Relaxed structures: Nb11Ru

A uniaxial stress strained Nb11Ru along [010]. Positive strain is tensile. The atoms and the rest of the lattice relaxed, so that the only stress is the imposed one.

Nb11Ru (Immm), relaxed in PBEsol (VASP):
{"group": "Immm", "cell": {"a": 4.603, "b": 6.491, "c": 13.677}, "sites": [["Nb", "2a", 0, 0, 0], ["Nb", "4h", 0, 0.2449, 0.5], ["Nb", "4i", 0, 0, 0.3338], ["Nb", "4j", 0, 0.5, 0.3344], ["Nb", "8l", 0, 0.2528, 0.164], ["Ru", "2d", 0, 0.5, 0]]}

Nb11Ru (Immm), -3% uniaxial strain along [010], relaxed in r2SCAN (VASP):
{"group": "Immm", "cell": {"a": 4.709, "b": 6.359, "c": 13.905}, "sites": [["Nb", "2a", 0, 0, 0], ["Nb", "4h", 0, 0.2456, 0.5], ["Nb", "4i", 0, 0, 0.3332], ["Nb", "4j", 0, 0.5, 0.3347], ["Nb", "8l", 0, 0.2524, 0.1632], ["Ru", "2d", 0, 0.5, 0]]}

Nb11Ru (Immm), -3% uniaxial strain along [010], relaxed in PBEsol (VASP):
{"group": "Immm", "cell": {"a": 4.643, "b": 6.296, "c": 13.841}, "sites": [["Nb", "2a", 0, 0, 0], ["Nb", "4h", 0, 0.2463, 0.5], ["Nb", "4i", 0, 0, 0.3338], ["Nb", "4j", 0, 0.5, 0.3342], ["Nb", "8l", 0, 0.2522, 0.1637], ["Ru", "2d", 0, 0.5, 0]]}

Nb11Ru (Immm), -1.5% uniaxial strain along [010], relaxed in r2SCAN (VASP):
{"group": "Immm", "cell": {"a": 4.686, "b": 6.457, "c": 13.814}, "sites": [["Nb", "2a", 0, 0, 0], ["Nb", "4h", 0, 0.2449, 0.5], ["Nb", "4i", 0, 0, 0.333], ["Nb", "4j", 0, 0.5, 0.3348], ["Nb", "8l", 0, 0.2528, 0.1634], ["Ru", "2d", 0, 0.5, 0]]}

Nb11Ru (Immm), -1.5% uniaxial strain along [010], relaxed in PBEsol (VASP):
{"group": "Immm", "cell": {"a": 4.619, "b": 6.394, "c": 13.762}, "sites": [["Nb", "2a", 0, 0, 0], ["Nb", "4h", 0, 0.2456, 0.5], ["Nb", "4i", 0, 0, 0.3338], ["Nb", "4j", 0, 0.5, 0.3343], ["Nb", "8l", 0, 0.2525, 0.1638], ["Ru", "2d", 0, 0.5, 0]]}

Nb11Ru (Immm), +1.5% uniaxial strain along [010], relaxed in r2SCAN (VASP):
{"group": "Immm", "cell": {"a": 4.649, "b": 6.654, "c": 13.666}, "sites": [["Nb", "2a", 0, 0, 0], ["Nb", "4h", 0, 0.2432, 0.5], ["Nb", "4i", 0, 0, 0.333], ["Nb", "4j", 0, 0.5, 0.3349], ["Nb", "8l", 0, 0.2538, 0.1637], ["Ru", "2d", 0, 0.5, 0]]}

Nb11Ru (Immm), +1.5% uniaxial strain along [010], relaxed in PBEsol (VASP):
{"group": "Immm", "cell": {"a": 4.585, "b": 6.589, "c": 13.609}, "sites": [["Nb", "2a", 0, 0, 0], ["Nb", "4h", 0, 0.2441, 0.5], ["Nb", "4i", 0, 0, 0.3338], ["Nb", "4j", 0, 0.5, 0.3344], ["Nb", "8l", 0, 0.2532, 0.1641], ["Ru", "2d", 0, 0.5, 0]]}

Nb11Ru (Immm), +3% uniaxial strain along [010], relaxed in r2SCAN (VASP):
{"group": "Immm", "cell": {"a": 4.618, "b": 6.752, "c": 13.637}, "sites": [["Nb", "2a", 0, 0, 0], ["Nb", "4h", 0, 0.242, 0.5], ["Nb", "4i", 0, 0, 0.3329], ["Nb", "4j", 0, 0.5, 0.3351], ["Nb", "8l", 0, 0.2544, 0.1639], ["Ru", "2d", 0, 0.5, 0]]}

Nb11Ru (Immm), +3% uniaxial strain along [010], relaxed in PBEsol (VASP):
{"group": "Immm", "cell": {"a": 4.561, "b": 6.686, "c": 13.564}, "sites": [["Nb", "2a", 0, 0, 0], ["Nb", "4h", 0, 0.2431, 0.5], ["Nb", "4i", 0, 0, 0.3338], ["Nb", "4j", 0, 0.5, 0.3346], ["Nb", "8l", 0, 0.2537, 0.1643], ["Ru", "2d", 0, 0.5, 0]]}

Nb11Ru (Immm), +3% uniaxial strain along [010], other dimensions held, relaxed in r2SCAN (VASP):
{"group": "Immm", "cell": {"a": 4.67, "b": 6.752, "c": 13.722}, "sites": [["Nb", "2a", 0, 0, 0], ["Nb", "4h", 0, 0.2421, 0.5], ["Nb", "4i", 0, 0, 0.3327], ["Nb", "4j", 0, 0.5, 0.3352], ["Nb", "8l", 0, 0.2544, 0.1636], ["Ru", "2d", 0, 0.5, 0]]}

Nb11Ru (Immm), +3% uniaxial strain along [010], other dimensions held, relaxed in PBEsol (VASP):
{"group": "Immm", "cell": {"a": 4.603, "b": 6.686, "c": 13.677}, "sites": [["Nb", "2a", 0, 0, 0], ["Nb", "4h", 0, 0.2433, 0.5], ["Nb", "4i", 0, 0, 0.3336], ["Nb", "4j", 0, 0.5, 0.3346], ["Nb", "8l", 0, 0.2537, 0.164], ["Ru", "2d", 0, 0.5, 0]]}
